Relaxed structures from a DFT study of CH3N(CH)CH2CN(CH3)CH3 adsorbed on Ni(111)

They can include metastable forms and reference structures, such as a clean host or a free molecule. Learned potentials proposed many of the starting structures, and made any amorphous part.

A slab (C6H12N2Ni64, net moment 37.2 μB), relaxed in rev-vdW-DF2 with the first 32 atoms held:
84
Lattice="9.8909 0 0 -4.9455 8.5658 0 0 0 25" pbc="T T F"
Ni 0 0 6
Ni 2.473 0 6
Ni 4.946 0 6
Ni 7.418 0 6
Ni -1.236 2.141 6
Ni 1.236 2.141 6
Ni 3.709 2.141 6
Ni 6.182 2.141 6
Ni -2.473 4.283 6
Ni 0 4.283 6
Ni 2.473 4.283 6
Ni 4.946 4.283 6
Ni -3.709 6.424 6
Ni -1.236 6.424 6
Ni 1.236 6.424 6
Ni 3.709 6.424 6
Ni 0 1.428 8.019
Ni 2.473 1.428 8.019
Ni 4.946 1.428 8.019
Ni 7.418 1.428 8.019
Ni -1.236 3.569 8.019
Ni 1.236 3.569 8.019
Ni 3.709 3.569 8.019
Ni 6.182 3.569 8.019
Ni -2.473 5.71 8.019
Ni 0 5.71 8.019
Ni 2.473 5.71 8.019
Ni 4.946 5.71 8.019
Ni -3.709 7.852 8.019
Ni -1.236 7.852 8.019
Ni 1.236 7.852 8.019
Ni 3.709 7.852 8.019
Ni 1.233 0.698 10.039
Ni 3.726 0.703 10.044
Ni 6.189 0.706 10.043
Ni 8.665 0.707 10.028
Ni 2.479 2.849 10.034
Ni 0.013 2.853 10.008
Ni 4.942 2.853 10.023
Ni 7.421 2.852 10.019
Ni 1.249 5.002 10.019
Ni 3.709 5.009 10.042
Ni 6.18 4.994 10.024
Ni 0.002 7.138 10.032
Ni 2.478 7.146 10.04
Ni 4.945 7.138 10.045
Ni -1.23 5.011 10.053
Ni -2.456 7.128 10.054
Ni 2.456 0.011 12.004
Ni 1.238 2.119 12.028
Ni 3.713 2.127 12.034
Ni -1.212 2.186 11.986
Ni 6.163 2.175 12.013
Ni 0.029 4.247 11.991
Ni 2.48 4.273 12.027
Ni 4.939 4.277 12.028
Ni 7.41 4.271 12.02
Ni 6.199 6.392 12.014
Ni 7.424 0.102 12.063
Ni 1.228 6.399 12.052
Ni 3.692 6.414 12.132
Ni 0.029 8.547 12.132
Ni -1.254 6.396 12.171
Ni 4.934 8.532 12.159
C 0.525 7.325 13.54
C 3.885 7.653 13.531
N 2.728 8.427 14.012
N -0.684 6.678 14.104
H 0.289 4.81 14.354
H 4.524 7.303 14.372
H -1.699 8.523 14.357
H 8.912 1.509 14.458
C 1.581 7.671 14.586
C 8.064 0.971 14.906
C -0.432 5.447 14.891
C -1.555 7.576 14.899
H 7.218 1.665 15.018
H -1.379 4.901 15.002
H -2.53 7.087 15.04
H 1.968 6.762 15.087
H 1.127 8.312 15.364
H 8.363 0.574 15.896
H -0.035 5.696 15.893
H -1.105 7.781 15.889

A slab (C6H12N2Ni64, net moment 37.7 μB), relaxed in rev-vdW-DF2 with the first 32 atoms held:
84
Lattice="9.8909 0 0 -4.9455 8.5658 0 0 0 25" pbc="T T F"
Ni 0 0 6
Ni 2.473 0 6
Ni 4.946 0 6
Ni 7.418 0 6
Ni -1.236 2.141 6
Ni 1.236 2.141 6
Ni 3.709 2.141 6
Ni 6.182 2.141 6
Ni -2.473 4.283 6
Ni 0 4.283 6
Ni 2.473 4.283 6
Ni 4.946 4.283 6
Ni -3.709 6.424 6
Ni -1.236 6.424 6
Ni 1.236 6.424 6
Ni 3.709 6.424 6
Ni 0 1.428 8.019
Ni 2.473 1.428 8.019
Ni 4.946 1.428 8.019
Ni 7.418 1.428 8.019
Ni -1.236 3.569 8.019
Ni 1.236 3.569 8.019
Ni 3.709 3.569 8.019
Ni 6.182 3.569 8.019
Ni -2.473 5.71 8.019
Ni 0 5.71 8.019
Ni 2.473 5.71 8.019
Ni 4.946 5.71 8.019
Ni -3.709 7.852 8.019
Ni -1.236 7.852 8.019
Ni 1.236 7.852 8.019
Ni 3.709 7.852 8.019
Ni 6.183 0.714 10.024
Ni 8.665 0.71 10.027
Ni 4.94 2.845 10.022
Ni 7.426 2.848 10.023
Ni -1.227 4.992 10.015
Ni 3.703 4.987 10.044
Ni 6.189 4.994 10.007
Ni 0.005 7.137 10.023
Ni 2.48 7.138 10.022
Ni 4.954 7.139 10.018
Ni -2.464 7.153 10.038
Ni 1.247 0.718 10.054
Ni 3.701 0.716 10.057
Ni 0.026 2.838 10.06
Ni 2.466 2.853 10.061
Ni 1.255 4.986 10.052
Ni 7.409 0.002 12.025
Ni 6.181 2.138 12.024
Ni 8.629 2.149 12.013
Ni -2.463 4.276 12.021
Ni -0.026 4.299 12.003
Ni 4.993 4.285 11.987
Ni -1.215 6.403 12.015
Ni 1.239 6.444 12.02
Ni 3.721 6.445 12.01
Ni 6.183 6.388 11.991
Ni 0.024 8.562 12.022
Ni 3.726 2.177 12.084
Ni 2.489 4.346 12.149
Ni -2.427 8.495 12.126
Ni 4.93 8.534 12.071
Ni 1.221 2.145 12.276
C 0.732 0.79 13.554
C 2.607 2.51 13.585
N 2.022 0.255 14.051
N 2.582 3.882 14.113
H 4.69 3.968 14.319
H 0.043 1.024 14.394
H 0.48 3.885 14.384
H -3.627 6.894 14.509
C 2.738 1.403 14.632
H 3.783 1.126 14.858
C 1.383 4.227 14.912
C 3.789 4.256 14.883
H 1.341 5.319 15.025
H 3.789 5.344 15.036
C -3.039 7.693 14.986
H -2.036 7.308 15.218
H 2.236 1.69 15.585
H 3.793 3.745 15.866
H 1.429 3.756 15.912
H -3.543 8.018 15.917

A slab (C6H12N2Ni64, net moment 37.6 μB), relaxed in rev-vdW-DF2 with the first 32 atoms held:
84
Lattice="9.8909 0 0 -4.9455 8.5658 0 0 0 25" pbc="T T F"
Ni 0 0 6
Ni 2.473 0 6
Ni 4.946 0 6
Ni 7.418 0 6
Ni -1.236 2.141 6
Ni 1.236 2.141 6
Ni 3.709 2.141 6
Ni 6.182 2.141 6
Ni -2.473 4.283 6
Ni 0 4.283 6
Ni 2.473 4.283 6
Ni 4.946 4.283 6
Ni -3.709 6.424 6
Ni -1.236 6.424 6
Ni 1.236 6.424 6
Ni 3.709 6.424 6
Ni 0 1.428 8.019
Ni 2.473 1.428 8.019
Ni 4.946 1.428 8.019
Ni 7.418 1.428 8.019
Ni -1.236 3.569 8.019
Ni 1.236 3.569 8.019
Ni 3.709 3.569 8.019
Ni 6.182 3.569 8.019
Ni -2.473 5.71 8.019
Ni 0 5.71 8.019
Ni 2.473 5.71 8.019
Ni 4.946 5.71 8.019
Ni -3.709 7.852 8.019
Ni -1.236 7.852 8.019
Ni 1.236 7.852 8.019
Ni 3.709 7.852 8.019
Ni 1.245 0.707 10.028
Ni 3.721 0.706 10.027
Ni 8.661 0.71 10.017
Ni 0.008 2.867 10.049
Ni 2.482 2.854 10.021
Ni 4.956 2.857 10.034
Ni 7.423 2.854 10.045
Ni 1.233 4.984 10.043
Ni 3.72 4.991 10.027
Ni 6.196 4.984 10.034
Ni -2.455 7.125 10.031
Ni -0.008 7.123 10.04
Ni 2.475 7.133 10.017
Ni 4.951 7.132 10.011
Ni 6.186 0.722 10.057
Ni -1.232 4.983 10.056
Ni -1.199 2.082 11.997
Ni 1.265 2.12 12.019
Ni 3.693 2.116 12.009
Ni 2.519 4.273 12.014
Ni 1.272 6.438 11.992
Ni 3.72 6.419 12.021
Ni -3.731 6.474 11.983
Ni 0.001 8.54 12.032
Ni 2.494 8.544 12.03
Ni -4.935 8.557 12.024
Ni -2.461 8.562 12.032
Ni 6.2 2.102 12.102
Ni 0.065 4.257 12.146
Ni 4.961 4.298 12.092
Ni -1.248 6.416 12.137
Ni -2.447 4.252 12.156
C 6.158 3.624 13.489
C -1.588 5.247 13.584
H 5.683 2.6 13.748
N -0.362 4.587 14.092
H -3.317 6.321 14.345
H 0.678 6.428 14.278
H -1.244 2.675 14.379
C -2.681 5.452 14.638
N 6.405 4.237 14.699
C 0.532 5.496 14.847
C -0.568 3.364 14.905
H 0.406 2.873 15.039
H 1.502 5.001 14.992
H -2.272 5.664 15.645
H 5.07 3.056 15.79
C 5.498 4.068 15.82
H 4.667 4.799 15.774
H 0.09 5.741 15.832
H -0.991 3.617 15.896
H 6.04 4.204 16.768

A slab (C6H12N2Ni64, net moment 37.4 μB), relaxed in rev-vdW-DF2 with the first 32 atoms held:
84
Lattice="9.8909 0 0 -4.9455 8.5658 0 0 0 25" pbc="T T F"
Ni 0 0 6
Ni 2.473 0 6
Ni 4.946 0 6
Ni 7.418 0 6
Ni -1.236 2.141 6
Ni 1.236 2.141 6
Ni 3.709 2.141 6
Ni 6.182 2.141 6
Ni -2.473 4.283 6
Ni 0 4.283 6
Ni 2.473 4.283 6
Ni 4.946 4.283 6
Ni -3.709 6.424 6
Ni -1.236 6.424 6
Ni 1.236 6.424 6
Ni 3.709 6.424 6
Ni 0 1.428 8.019
Ni 2.473 1.428 8.019
Ni 4.946 1.428 8.019
Ni 7.418 1.428 8.019
Ni -1.236 3.569 8.019
Ni 1.236 3.569 8.019
Ni 3.709 3.569 8.019
Ni 6.182 3.569 8.019
Ni -2.473 5.71 8.019
Ni 0 5.71 8.019
Ni 2.473 5.71 8.019
Ni 4.946 5.71 8.019
Ni -3.709 7.852 8.019
Ni -1.236 7.852 8.019
Ni 1.236 7.852 8.019
Ni 3.709 7.852 8.019
Ni 1.245 0.709 10.03
Ni 3.729 0.7 10.044
Ni 6.188 0.719 10.034
Ni 8.66 0.709 10.035
Ni -0.006 2.843 10.039
Ni 7.423 2.847 10.033
Ni 2.469 2.852 10.021
Ni 4.947 2.85 10.022
Ni -1.237 4.984 10.039
Ni 3.709 4.995 10.01
Ni 6.201 4.985 10.042
Ni -2.462 7.134 10.023
Ni 2.47 7.134 10.031
Ni 4.955 7.136 10.022
Ni 1.235 5.016 10.055
Ni 0.016 7.138 10.057
Ni 1.241 2.123 12.032
Ni 3.673 2.137 12.012
Ni 0.027 4.272 12.007
Ni 2.481 4.264 12.017
Ni 4.92 4.314 11.991
Ni -3.687 6.41 12.031
Ni -1.254 6.408 12.004
Ni 3.751 6.413 11.993
Ni -4.932 8.557 12.024
Ni -2.452 8.552 12.03
Ni 4.981 0.014 12.135
Ni 8.654 2.109 12.126
Ni 6.102 2.192 12.062
Ni 2.492 8.544 12.053
Ni -2.447 4.242 12.161
Ni 1.254 6.385 12.172
C 7.688 2.891 13.535
C 1.338 8.381 13.541
N 6.435 2.28 14.011
N 1.297 7.013 14.11
H -1.586 3.272 14.378
H 3.401 6.932 14.359
H -0.807 7.049 14.362
H 5.637 4.18 14.457
C 6.509 0.907 14.584
C 5.675 3.178 14.907
C 2.491 6.62 14.896
C 0.085 6.707 14.907
H 4.65 2.797 15.024
H 2.496 5.526 15.004
H 7.486 0.785 15.092
H 0.026 5.619 15.054
H 5.722 0.838 15.358
H 6.173 3.239 15.894
H 2.473 7.085 15.899
H 0.131 7.205 15.894

A slab (C6H12N2Ni64, net moment 37.6 μB), relaxed in rev-vdW-DF2 with the first 32 atoms held:
84
Lattice="9.8909 0 0 -4.9455 8.5658 0 0 0 25" pbc="T T F"
Ni 0 0 6
Ni 2.473 0 6
Ni 4.946 0 6
Ni 7.418 0 6
Ni -1.236 2.141 6
Ni 1.236 2.141 6
Ni 3.709 2.141 6
Ni 6.182 2.141 6
Ni -2.473 4.283 6
Ni 0 4.283 6
Ni 2.473 4.283 6
Ni 4.946 4.283 6
Ni -3.709 6.424 6
Ni -1.236 6.424 6
Ni 1.236 6.424 6
Ni 3.709 6.424 6
Ni 0 1.428 8.019
Ni 2.473 1.428 8.019
Ni 4.946 1.428 8.019
Ni 7.418 1.428 8.019
Ni -1.236 3.569 8.019
Ni 1.236 3.569 8.019
Ni 3.709 3.569 8.019
Ni 6.182 3.569 8.019
Ni -2.473 5.71 8.019
Ni 0 5.71 8.019
Ni 2.473 5.71 8.019
Ni 4.946 5.71 8.019
Ni -3.709 7.852 8.019
Ni -1.236 7.852 8.019
Ni 1.236 7.852 8.019
Ni 3.709 7.852 8.019
Ni 1.246 0.705 10.015
Ni 3.713 0.694 10.03
Ni 6.194 0.705 10.018
Ni 8.666 0.707 10.023
Ni 2.489 2.846 10.011
Ni 0.005 2.852 10.021
Ni 4.965 2.868 10.038
Ni 7.426 2.857 10.019
Ni -1.234 4.998 10.02
Ni 1.245 4.997 10.019
Ni 3.73 4.991 10.038
Ni 0.005 7.131 10.029
Ni 2.496 7.125 10.047
Ni 6.181 5.015 10.087
Ni -2.486 7.122 10.069
Ni 4.952 7.129 10.061
Ni -1.219 2.134 12.022
Ni 3.74 2.128 11.988
Ni 6.222 2.109 12.01
Ni 1.243 2.181 11.997
Ni -2.425 4.271 12.007
Ni 0.009 4.28 12.026
Ni 2.448 4.266 11.986
Ni -1.201 6.394 12.029
Ni 1.254 6.417 12.031
Ni 0.054 8.551 12.022
Ni 2.506 8.554 12.021
Ni 0.031 0.039 12.051
Ni 2.548 0.028 12.057
Ni 4.963 4.205 12.125
Ni 3.703 6.377 12.133
Ni 6.154 6.445 12.34
C -3.617 8.026 13.451
C 4.783 5.948 13.643
H 2.278 0.151 13.678
N 4.857 4.546 14.091
H 2.751 4.368 14.281
H 6.955 4.618 14.384
N -4.22 7.944 14.68
C 3.663 4.069 14.822
C 4.63 6.944 14.802
H 3.63 7.423 14.789
H 3.702 2.971 14.886
C 6.063 4.214 14.885
H 6.149 3.12 14.952
H -0.112 1.212 15.33
H 1.659 1.051 15.521
C 0.704 0.511 15.591
H 3.638 4.494 15.845
H 4.741 6.446 15.785
H 5.988 4.64 15.905
H 0.563 0.155 16.622
